Relaxed crystal structures

ZrBr2Cl2 (P2/c), relaxed in HSE06+D3:
{"group": "P2/c", "cell": {"a": 6.225, "b": 7.878, "c": 6.155, "beta": 102.91}, "sites": [["Zr", "2e", 0, 0.1557, 0.25], ["Br", "4g", 0.2641, 0.3566, 0.4708], ["Cl", "4g", 0.2266, 0.0997, 0.9727]]}

ZrBr4 (P2/c), relaxed in HSE06+D3:
{"group": "P2/c", "cell": {"a": 6.603, "b": 7.718, "c": 6.492, "beta": 108.37}, "sites": [["Zr", "2e", 0, 0.1628, 0.25], ["Br", "4g", 0.2587, 0.3671, 0.4837], ["Br", "4g", 0.2347, 0.1121, 0.9929]]}

BrCl (Cmcm), relaxed in HSE06+D3:
{"group": "Cmcm", "cell": {"a": 6.532, "b": 4.665, "c": 7.627}, "sites": [["Br", "4a", 0, 0, 0], ["Cl", "4c", 0, 0.3021, 0.25]]}

BrCl (P31), relaxed in HSE06+D3:
{"group": "P3_1", "cell": {"a": 4.073, "c": 12.69}, "sites": [["Br", "3a", 0.9167, 0.1119, 0.3228], ["Cl", "3a", 0.0602, 0.4068, 0.1736]]}

BrCl3 (P21), relaxed in HSE06+D3:
{"group": "P2_1", "cell": {"a": 5.805, "b": 4.049, "c": 9.585, "beta": 102.42}, "sites": [["Br", "2a", 0.1539, 0.24, 0.186], ["Cl", "2a", 0.2331, -0.0103, -0.0424], ["Cl", "2a", 1.061, 0.4646, 0.3798], ["Cl", "2a", 0.4906, 0.0304, 0.3057]]}

BrCl (Aem2), relaxed in r2SCAN:
{"group": "Aem2", "cell": {"a": 8.507, "b": 6.924, "c": 4.158}, "sites": [["Br", "4c", 0.1336, 0.25, 0], ["Cl", "4c", 0.3551, 0.25, 0.267]]}

ZrBr2Cl2 (Cmmm), relaxed in HSE06+D3:
{"group": "Cmmm", "cell": {"a": 8.802, "b": 8.299, "c": 3.86}, "sites": [["Zr", "2a", 0, 0, 0], ["Br", "4h", 0.2116, 0, 0.5], ["Cl", "4i", 0, 0.2848, 0]]}
